Relaxed structures: P3121 B2O3(01-11) on Fm-3m PbSe(100)

2 cells of B2O3(01-11) on 4 of PbSe(100), with [2-1-10] along [011]; the film is strained by +0.5% and −3.5% in the plane and +0.1% along its normal. The learned potential PET-MAD placed the film on the substrate, for up to three pairs of terminations. DFT then relaxed up to 6 Å on each side of the interface, with the rest of the substrate held and the rest of the film rigid, and the same atoms of each slab alone.

The interface (60 B, 90 O, 32 Pb and 32 Se atoms), relaxed in r2SCAN+rVV10:
214
Lattice="4.3452 0 0 0 17.3808 0 0 0 53.76" pbc="T T F"
Se 4.343 4.338 6.735
Se 4.343 8.683 6.735
Se 4.343 13.028 6.735
Se 4.343 17.373 6.735
Pb 2.167 2.171 6.755
Pb 2.167 6.516 6.755
Pb 2.167 10.861 6.755
Pb 2.167 15.206 6.755
Pb 4.342 0 9.633
Se 2.168 2.169 9.64
Pb 4.342 4.345 9.633
Se 2.168 6.514 9.64
Pb 4.342 8.69 9.633
Se 2.168 10.859 9.64
Pb 4.342 13.035 9.633
Se 2.168 15.204 9.64
Se 0 0 12.842
Pb 2.173 2.173 12.842
Se 0 4.345 12.842
Pb 2.173 6.518 12.842
Se 0 8.69 12.842
Pb 2.173 10.863 12.842
Se 0 13.036 12.842
Pb 2.173 15.208 12.842
Pb 0 0 15.914
Se 2.173 2.173 15.914
Pb 0 4.345 15.914
Se 2.173 6.518 15.914
Pb 0 8.69 15.914
Se 2.173 10.863 15.914
Pb 0 13.036 15.914
Se 2.173 15.208 15.914
Se 0 0 18.987
Pb 2.173 2.173 18.987
Se 0 4.345 18.987
Pb 2.173 6.518 18.987
Se 0 8.69 18.987
Pb 2.173 10.863 18.987
Se 0 13.036 18.987
Pb 2.173 15.208 18.987
Pb 0 0 22.059
Se 2.173 2.173 22.059
Pb 0 4.345 22.059
Se 2.173 6.518 22.059
Pb 0 8.69 22.059
Se 2.173 10.863 22.059
Pb 0 13.036 22.059
Se 2.173 15.208 22.059
Se 0.002 0.019 25.217
Pb 2.187 2.19 25.194
Se 0.001 4.392 25.201
Se 4.333 8.728 25.229
Pb 2.165 10.88 25.239
Se 4.334 13.046 25.236
Pb 2.171 6.555 25.252
Pb 2.176 15.228 25.252
Se 2.208 2.223 28.046
Pb 0.037 0.018 28.135
Pb 0.047 4.361 28.079
Pb 4.321 13.056 28.148
Se 2.16 6.546 28.195
Pb 4.335 8.708 28.176
Se 2.099 10.931 28.247
Se 2.157 15.248 28.199
O 1.211 1.005 30.815
O 3.493 9.719 30.8
O 1.362 3.354 31.135
B 2.846 10.877 31.142
O 3.547 12.082 31.077
B 0.666 2.167 31.265
O 0.696 8.111 31.334
O 2.864 16.835 31.32
O 0.367 15.484 31.593
O 2.566 6.812 31.72
B 1.197 6.937 31.749
B 3.346 15.639 31.69
B 1.868 0.257 31.762
B 4.089 8.97 31.774
O 1.784 10.794 32.038
B 1.164 14.473 32.038
O 3.917 2.117 32.101
B 3.351 5.775 32.105
O 0.385 5.865 32.085
O 2.536 14.587 32.063
B 3.861 12.584 32.314
B 1.664 3.911 32.355
O 0.644 13.324 32.531
O 2.82 4.612 32.559
O 1.557 0.472 33.09
O 3.757 9.186 33.094
B 4.257 2.608 33.332
B 2.132 11.246 33.283
O 3.208 12.099 33.427
O 1 3.447 33.474
O 1.086 7.988 34.225
O 3.26 16.689 34.224
B 2.168 0.128 34.268
B 0.007 8.824 34.272
O 3.545 2.204 34.413
O 1.427 10.851 34.385
O 2.837 6.615 34.832
O 0.661 15.307 34.82
B 1.759 7.356 35.232
B 3.933 16.052 35.229
O 0.356 5.325 35.288
B 3.338 5.459 35.343
O 2.527 14.005 35.255
B 1.164 14.145 35.311
O 1.58 0.532 35.445
O 3.752 9.217 35.447
B 1.162 4.271 35.636
B 3.334 12.955 35.613
B 3.898 2.399 35.724
O 2.529 4.419 35.721
B 1.741 11.067 35.708
O 0.357 13.102 35.686
O 0.653 3.096 36.117
O 2.825 11.787 36.117
O 1.442 7.584 36.548
O 3.614 16.274 36.548
B 2.124 0.942 36.636
B 4.296 9.633 36.636
O 3.24 1.731 36.703
O 1.067 10.421 36.703
O 3.235 6.479 37.638
O 1.063 15.169 37.638
B 2.119 7.269 37.699
B 4.292 15.959 37.699
O 1.446 0.633 37.789
O 3.619 9.323 37.789
O 0.649 5.11 38.222
O 2.821 13.8 38.222
O 2.512 3.798 38.641
B 3.927 5.854 38.64
O 0.339 12.488 38.641
B 1.755 14.545 38.64
B 1.148 3.94 38.701
B 3.321 12.631 38.701
O 1.562 7.697 38.873
O 3.735 16.387 38.873
B 1.756 0.853 39.106
B 3.319 2.768 39.053
O 0.339 2.913 39.112
B 3.929 9.543 39.106
B 1.147 11.459 39.053
O 2.511 11.603 39.112
O 2.825 1.594 39.524
O 0.653 10.284 39.524
O 3.614 6.082 39.955
B 2.124 8.13 40.043
O 1.442 14.772 39.955
B 4.296 16.821 40.043
O 1.067 0.229 40.11
O 3.24 8.919 40.11
O 1.063 4.977 41.046
O 3.235 13.667 41.046
B 4.292 5.766 41.106
B 2.119 14.457 41.106
O 1.446 7.821 41.196
O 3.619 16.512 41.196
O 2.821 3.607 41.63
O 0.649 12.298 41.63
O 0.339 2.296 42.048
B 1.755 4.352 42.048
O 2.512 10.986 42.048
B 3.927 13.043 42.048
B 3.321 2.438 42.108
B 1.148 11.129 42.108
O 3.754 6.186 42.305
O 1.581 14.877 42.305
B 1.151 1.257 42.419
B 3.323 9.947 42.419
O 2.513 1.394 42.465
B 1.757 8.047 42.511
O 0.34 10.084 42.465
B 3.93 16.738 42.511
O 0.655 0.098 42.923
O 2.828 8.789 42.923
O 1.423 4.559 43.354
O 3.596 13.249 43.354
B 0.001 6.585 43.484
O 1.083 7.412 43.516
B 2.174 15.275 43.484
O 3.256 16.102 43.516
O 3.2 3.291 44.279
O 1.028 11.981 44.279
B 2.131 4.14 44.432
B 4.303 12.83 44.432
O 3.76 6.245 44.675
O 1.587 14.936 44.675
O 0.659 2.094 45.155
O 2.832 10.784 45.155
B 3.864 2.809 45.39
B 1.691 11.499 45.39
O 2.559 0.838 45.662
B 1.182 0.946 45.657
O 1.806 4.623 45.67
O 0.386 9.528 45.662
B 3.355 9.636 45.657
O 3.978 13.314 45.67
B 4.083 6.455 46.008
B 1.198 8.468 46.029
B 1.911 15.145 46.008
B 3.371 17.159 46.029
O 2.562 8.63 46.117
O 0.39 17.32 46.117
O 0.712 7.285 46.433
O 2.885 15.976 46.433
B 2.908 4.542 46.502
B 0.736 13.232 46.502
O 3.577 3.341 46.623
O 1.404 12.031 46.623
O 3.479 5.678 46.967
O 1.307 14.369 46.967

The strained slab of P3121 B2O3(01-11) alone (60 B and 90 O atoms), relaxed in r2SCAN+rVV10:
150
Lattice="4.3452 0 0 0 17.3808 0 0 0 30.24" pbc="T T F"
O 1.315 1.068 7.031
O 3.49 9.758 7.029
O 1.417 3.406 7.388
O 3.589 12.096 7.389
B 0.745 2.203 7.502
B 2.917 10.893 7.499
O 0.708 8.128 7.559
O 2.879 16.822 7.555
O 2.569 6.805 7.919
O 0.396 15.499 7.914
B 1.919 0.289 7.985
B 1.203 6.961 7.996
B 4.093 8.978 7.985
B 3.376 15.655 7.992
O 3.987 2.121 8.332
O 1.815 10.815 8.331
B 3.362 5.799 8.374
O 0.394 5.904 8.371
B 1.194 14.496 8.369
O 2.57 14.595 8.368
B 1.7 3.93 8.624
B 3.878 12.626 8.62
O 2.839 4.646 8.863
O 0.673 13.342 8.857
O 1.6 0.504 9.319
O 3.778 9.19 9.319
B 4.306 2.602 9.572
B 2.128 11.29 9.575
O 1.035 3.453 9.736
O 3.204 12.141 9.724
B 2.192 0.148 10.503
O 1.105 8.006 10.466
B 0.021 8.836 10.506
O 3.276 16.698 10.47
O 3.584 2.196 10.648
O 1.406 10.883 10.649
O 2.841 6.629 11.075
O 0.671 15.319 11.079
O 0.362 5.332 11.528
B 1.768 7.373 11.478
O 2.536 14.025 11.531
B 3.942 16.063 11.479
B 3.345 5.471 11.58
B 1.173 14.161 11.583
O 1.596 0.539 11.683
O 3.768 9.23 11.684
B 1.17 4.277 11.871
B 3.341 12.968 11.872
B 3.911 2.398 11.966
O 2.536 4.429 11.958
B 1.738 11.088 11.966
O 0.362 13.122 11.961
O 0.658 3.107 12.363
O 2.831 11.797 12.363
O 1.447 7.594 12.794
O 3.62 16.285 12.794
B 2.129 0.953 12.881
O 3.245 1.741 12.948
B 4.301 9.643 12.881
O 1.073 10.432 12.948
O 3.241 6.489 13.884
B 2.124 7.279 13.945
O 1.068 15.18 13.884
B 4.297 15.97 13.945
O 1.452 0.643 14.035
O 3.624 9.334 14.035
O 0.654 5.12 14.468
O 2.827 13.81 14.468
O 2.517 3.808 14.887
B 1.153 3.951 14.946
B 3.933 5.865 14.886
O 0.345 12.499 14.887
B 3.326 12.641 14.946
B 1.76 14.555 14.886
O 1.567 7.707 15.119
O 3.74 16.398 15.119
B 3.324 2.779 15.299
B 1.152 11.469 15.299
B 1.762 0.864 15.352
O 0.344 2.923 15.358
B 3.934 9.554 15.352
O 2.516 11.614 15.358
O 2.831 1.605 15.77
O 0.658 10.295 15.77
O 3.62 6.092 16.201
O 1.447 14.782 16.201
B 2.129 8.141 16.289
B 4.301 16.831 16.289
O 1.073 0.239 16.356
O 3.245 8.93 16.356
O 1.068 4.987 17.292
O 3.241 13.678 17.292
B 4.297 5.777 17.352
O 1.452 7.832 17.442
B 2.124 14.467 17.352
O 3.624 16.522 17.442
O 2.827 3.618 17.876
O 0.654 12.308 17.876
O 0.345 2.306 18.294
B 1.76 4.363 18.294
O 2.517 10.996 18.294
B 3.933 13.053 18.294
B 3.326 2.449 18.354
B 1.153 11.139 18.354
O 3.759 6.197 18.551
O 1.587 14.887 18.551
B 1.156 1.267 18.665
O 2.518 1.404 18.711
B 3.329 9.957 18.665
O 0.345 10.095 18.711
B 1.763 8.058 18.757
B 3.935 16.748 18.757
O 0.66 0.108 19.169
O 2.833 8.799 19.169
O 1.429 4.569 19.6
O 3.601 13.26 19.6
B 0.006 6.595 19.73
B 2.179 15.286 19.73
O 1.089 7.422 19.762
O 3.261 16.113 19.762
O 3.206 3.301 20.525
O 1.033 11.992 20.525
B 2.136 4.15 20.678
B 4.308 12.841 20.678
O 3.765 6.256 20.921
O 1.593 14.946 20.921
O 0.665 2.104 21.401
O 2.837 10.794 21.401
B 3.869 2.819 21.636
B 1.696 11.51 21.636
O 2.564 0.848 21.908
B 1.188 0.956 21.903
O 1.811 4.634 21.916
O 0.391 9.539 21.908
B 3.36 9.647 21.903
O 3.983 13.324 21.916
B 4.088 6.465 22.254
B 1.203 8.479 22.274
B 1.916 15.155 22.254
B 3.376 17.169 22.274
O 2.567 8.64 22.363
O 0.395 17.33 22.363
B 2.914 4.552 22.748
O 0.718 7.296 22.679
B 0.741 13.243 22.748
O 2.89 15.986 22.679
O 3.582 3.351 22.869
O 1.41 12.041 22.869
O 3.485 5.689 23.213
O 1.312 14.379 23.213
